Relaxed structures: P63/mmc C(0001) on R-3c InF3(01-12)

16 cells of C(0001) on 3 of InF3(01-12), with [11-20] along [2-1-10]; the film is strained by +3.5% and +1.3% in the plane and +0.4% along its normal. The learned potential PET-MAD placed the film on the substrate, for up to three pairs of terminations. DFT then relaxed up to 6 Å on each side of the interface, with the rest of the substrate held and the rest of the film rigid, and the same atoms of each slab alone.

The interface (C128F90In30), relaxed in r2SCAN+rVV10:
248
Lattice="5.0827 0 0 0 17.2384 0 0 0 46.08" pbc="T T F"
F 1.65 5.462 6.962
F 1.65 11.208 6.962
F 1.65 16.954 6.962
F 3.549 3.515 8.133
F 3.549 9.261 8.133
F 3.549 15.007 8.133
F 4.266 0.676 8.222
F 4.266 6.422 8.222
F 4.266 12.168 8.222
In 2.543 5.303 8.686
In 2.543 11.05 8.686
In 2.543 16.796 8.686
In 5.052 2.406 8.933
In 5.052 8.152 8.933
In 5.052 13.898 8.933
F 1.706 1.412 9.341
F 1.706 7.158 9.341
F 1.706 12.904 9.341
F 0.923 4.131 9.412
F 0.923 9.877 9.412
F 0.923 15.624 9.412
F 3.249 5.039 10.653
F 3.249 10.785 10.653
F 3.249 16.531 10.653
F 4.193 2.148 10.777
F 4.193 7.894 10.777
F 4.193 13.64 10.777
F 0.872 0.094 12.011
F 1.653 2.967 12.016
F 0.872 5.84 12.011
F 1.653 8.713 12.016
F 0.872 11.586 12.011
F 1.653 14.459 12.016
In 0 1.875 12.616
In 2.541 4.748 12.616
In 0 7.622 12.616
In 2.541 10.495 12.616
In 0 13.368 12.616
In 2.541 16.241 12.616
F 3.409 0.795 13.216
F 4.215 3.668 13.216
F 3.409 6.541 13.216
F 4.215 9.414 13.216
F 3.409 12.287 13.216
F 4.215 15.16 13.216
F 0.805 1.563 14.509
F 1.736 4.436 14.509
F 0.805 7.309 14.509
F 1.736 10.182 14.509
F 0.805 13.055 14.509
F 1.736 15.928 14.509
F 3.409 2.331 15.801
F 4.215 5.204 15.801
F 3.409 8.077 15.801
F 4.215 10.95 15.801
F 3.409 13.823 15.801
F 4.215 16.696 15.801
In 0 1.25 16.401
In 2.541 4.123 16.401
In 0 6.996 16.401
In 2.541 9.87 16.401
In 0 12.743 16.401
In 2.541 15.616 16.401
F 1.673 0.17 17.001
F 0.868 3.043 17.001
F 1.673 5.916 17.001
F 0.868 8.789 17.001
F 1.673 11.662 17.001
F 0.868 14.535 17.001
F 4.277 0.938 18.293
F 3.347 3.811 18.293
F 4.277 6.684 18.293
F 3.347 9.557 18.293
F 4.277 12.43 18.293
F 3.347 15.303 18.293
F 1.673 1.705 19.585
F 0.868 4.579 19.585
F 1.673 7.452 19.585
F 0.868 10.325 19.585
F 1.673 13.198 19.585
F 0.868 16.071 19.585
In 5.081 0.624 20.146
In 0 6.37 20.145
In 0 12.117 20.144
In 2.531 3.493 20.21
In 2.531 9.239 20.207
In 2.531 14.984 20.208
F 4.203 2.396 20.783
F 3.449 5.262 20.795
F 4.204 8.141 20.787
F 3.444 11.014 20.785
F 4.205 13.888 20.787
F 3.44 16.759 20.786
F 0.851 0.332 22.008
F 0.864 6.078 22.009
F 0.861 11.827 22.005
F 1.784 3.22 22.161
F 1.783 8.954 22.153
F 1.773 14.704 22.153
F 3.303 1.029 23.445
F 4.103 4.045 23.445
F 4.106 9.8 23.382
F 4.093 15.542 23.383
F 3.335 6.782 23.458
F 3.323 12.533 23.482
In 5.052 0.038 23.825
In 5.08 5.782 23.833
In 5.073 11.53 23.825
In 2.473 2.877 24.116
In 2.493 8.633 24.102
In 2.475 14.389 24.109
F 0.755 1.752 24.577
F 0.798 7.488 24.59
F 0.78 13.239 24.594
F 1.456 4.652 24.709
F 1.45 10.396 24.688
F 1.437 16.156 24.69
F 3.409 8.435 25.82
F 3.39 14.236 25.824
F 3.331 2.613 25.855
C 1.669 1.82 28.55
C 0.402 5.417 28.55
C 2.944 5.413 28.549
C 1.673 6.129 28.55
C 4.211 11.879 28.55
C 0.399 12.594 28.547
C 0.398 1.105 28.553
C 2.94 1.106 28.555
C 4.21 1.821 28.559
C 1.672 3.259 28.55
C 4.215 3.26 28.558
C 0.401 3.976 28.55
C 2.943 3.973 28.553
C 4.214 6.132 28.553
C 1.676 7.57 28.555
C 4.215 7.571 28.563
C 0.403 8.283 28.56
C 2.944 8.286 28.566
C 0.404 9.723 28.556
C 2.944 9.723 28.563
C 1.674 10.438 28.556
C 4.214 10.437 28.557
C 1.669 11.88 28.552
C 2.94 12.595 28.557
C 0.397 14.034 28.556
C 2.939 14.034 28.568
C 1.669 14.748 28.558
C 4.21 14.748 28.564
C 1.669 16.188 28.551
C 4.208 16.187 28.556
C 0.397 16.902 28.55
C 2.939 16.906 28.553
C 1.715 0.311 31.947
C 4.256 0.311 31.946
C 1.714 1.751 31.947
C 4.256 1.751 31.947
C 0.444 2.466 31.947
C 2.985 2.466 31.949
C 2.985 3.906 31.949
C 0.443 15.395 31.95
C 2.983 15.394 31.95
C 0.444 16.835 31.947
C 2.986 16.834 31.947
C 0.443 3.906 31.951
C 1.714 4.62 31.951
C 4.255 4.621 31.952
C 1.714 6.06 31.954
C 4.256 6.061 31.952
C 0.444 6.776 31.952
C 2.985 6.775 31.953
C 0.443 8.215 31.952
C 2.986 8.215 31.953
C 1.714 8.929 31.953
C 4.256 8.931 31.951
C 1.713 10.369 31.951
C 4.254 10.371 31.952
C 0.443 11.085 31.953
C 2.983 11.085 31.953
C 0.441 12.525 31.953
C 2.983 12.524 31.952
C 1.712 13.239 31.952
C 4.253 13.24 31.954
C 1.713 14.679 31.951
C 4.255 14.68 31.95
C 0.441 1.152 35.324
C 2.983 1.152 35.324
C 1.712 1.868 35.324
C 4.253 1.868 35.324
C 1.712 3.307 35.324
C 4.253 3.307 35.324
C 0.442 4.023 35.324
C 2.983 4.023 35.324
C 0.441 5.461 35.324
C 2.983 5.461 35.324
C 1.712 6.178 35.324
C 4.253 6.178 35.324
C 1.712 7.616 35.324
C 4.253 7.616 35.324
C 0.442 8.332 35.324
C 2.983 8.332 35.324
C 0.441 9.771 35.324
C 2.983 9.771 35.324
C 1.712 10.487 35.324
C 4.253 10.487 35.324
C 1.712 11.926 35.324
C 4.253 11.926 35.324
C 0.442 12.642 35.324
C 2.983 12.642 35.324
C 0.441 14.081 35.324
C 2.983 14.081 35.324
C 1.712 14.797 35.324
C 4.253 14.797 35.324
C 1.712 16.235 35.324
C 4.253 16.235 35.324
C 0.442 16.952 35.324
C 2.983 16.952 35.324
C 1.692 0.368 38.879
C 4.233 0.368 38.879
C 1.692 1.806 38.879
C 4.233 1.806 38.879
C 0.421 2.523 38.879
C 2.962 2.523 38.879
C 0.421 3.961 38.879
C 2.962 3.961 38.879
C 1.692 4.678 38.879
C 4.233 4.678 38.879
C 1.692 6.116 38.879
C 4.233 6.116 38.879
C 0.421 6.832 38.879
C 2.962 6.832 38.879
C 0.421 8.271 38.879
C 2.962 8.271 38.879
C 1.692 8.987 38.879
C 4.233 8.987 38.879
C 1.692 10.425 38.879
C 4.233 10.425 38.879
C 0.421 11.142 38.879
C 2.962 11.142 38.879
C 0.421 12.58 38.879
C 2.962 12.58 38.879
C 1.692 13.297 38.879
C 4.233 13.297 38.879
C 1.692 14.735 38.879
C 4.233 14.735 38.879
C 0.421 15.452 38.879
C 2.962 15.452 38.879
C 0.421 16.89 38.879
C 2.962 16.89 38.879

The strained slab of P63/mmc C(0001) alone (C128), relaxed in r2SCAN+rVV10:
128
Lattice="5.0827 0 0 0 17.2384 0 0 0 24" pbc="T T F"
C 0.476 1.122 6.972
C 3.018 1.123 6.972
C 1.747 1.837 6.973
C 4.288 1.837 6.973
C 1.742 3.278 6.972
C 4.286 3.276 6.973
C 0.472 3.995 6.973
C 3.015 3.989 6.972
C 0.472 5.435 6.972
C 3.012 5.428 6.972
C 1.744 6.149 6.973
C 4.281 6.144 6.973
C 1.745 7.589 6.972
C 4.285 7.583 6.971
C 0.472 8.3 6.971
C 3.017 8.302 6.973
C 0.475 9.74 6.97
C 3.018 9.741 6.972
C 1.746 10.455 6.973
C 4.288 10.456 6.971
C 1.75 11.895 6.972
C 4.285 11.896 6.97
C 0.476 12.606 6.971
C 3.018 12.615 6.973
C 0.474 14.046 6.97
C 3.021 14.055 6.972
C 1.745 14.762 6.973
C 4.291 14.77 6.971
C 1.749 16.203 6.972
C 4.288 16.209 6.972
C 0.478 16.92 6.972
C 3.017 16.922 6.973
C 1.759 0.269 10.361
C 4.3 0.273 10.358
C 1.757 1.708 10.36
C 4.304 1.713 10.357
C 0.49 2.429 10.358
C 3.029 2.421 10.36
C 0.488 3.869 10.357
C 3.033 3.86 10.359
C 1.763 4.577 10.36
C 4.3 4.584 10.358
C 1.757 6.016 10.359
C 4.299 6.023 10.358
C 0.489 6.735 10.358
C 3.026 6.735 10.36
C 0.48 8.174 10.358
C 3.023 8.175 10.36
C 1.751 8.889 10.361
C 4.294 8.89 10.359
C 1.75 10.328 10.361
C 4.292 10.33 10.359
C 0.48 11.045 10.36
C 3.021 11.045 10.362
C 0.482 12.485 10.359
C 3.023 12.485 10.361
C 1.753 13.2 10.362
C 4.295 13.199 10.36
C 1.756 14.64 10.361
C 4.297 14.639 10.359
C 0.485 15.354 10.359
C 3.027 15.355 10.361
C 0.487 16.794 10.358
C 3.031 16.794 10.36
C 0.506 1.093 13.755
C 3.047 1.093 13.755
C 1.777 1.809 13.755
C 4.318 1.809 13.755
C 1.777 3.248 13.755
C 4.318 3.248 13.755
C 0.506 3.964 13.755
C 3.048 3.964 13.755
C 0.506 5.403 13.755
C 3.047 5.403 13.755
C 1.777 6.119 13.755
C 4.318 6.119 13.755
C 1.777 7.557 13.755
C 4.318 7.557 13.755
C 0.506 8.274 13.755
C 3.048 8.274 13.755
C 0.506 9.712 13.755
C 3.047 9.712 13.755
C 1.777 10.428 13.755
C 4.318 10.428 13.755
C 1.777 11.867 13.755
C 4.318 11.867 13.755
C 0.506 12.583 13.755
C 3.048 12.583 13.755
C 0.506 14.022 13.755
C 3.047 14.022 13.755
C 1.777 14.738 13.755
C 4.318 14.738 13.755
C 1.777 16.177 13.755
C 4.318 16.177 13.755
C 0.506 16.893 13.755
C 3.048 16.893 13.755
C 1.756 0.309 17.31
C 4.298 0.309 17.31
C 1.756 1.748 17.31
C 4.298 1.748 17.31
C 0.486 2.464 17.31
C 3.027 2.464 17.31
C 0.486 3.902 17.31
C 3.027 3.902 17.31
C 1.756 4.619 17.31
C 4.298 4.619 17.31
C 1.756 6.057 17.31
C 4.298 6.057 17.31
C 0.486 6.774 17.31
C 3.027 6.774 17.31
C 0.486 8.212 17.31
C 3.027 8.212 17.31
C 1.756 8.928 17.31
C 4.298 8.928 17.31
C 1.756 10.367 17.31
C 4.298 10.367 17.31
C 0.486 11.083 17.31
C 3.027 11.083 17.31
C 0.486 12.521 17.31
C 3.027 12.521 17.31
C 1.756 13.238 17.31
C 4.298 13.238 17.31
C 1.756 14.676 17.31
C 4.298 14.676 17.31
C 0.486 15.393 17.31
C 3.027 15.393 17.31
C 0.486 16.831 17.31
C 3.027 16.831 17.31
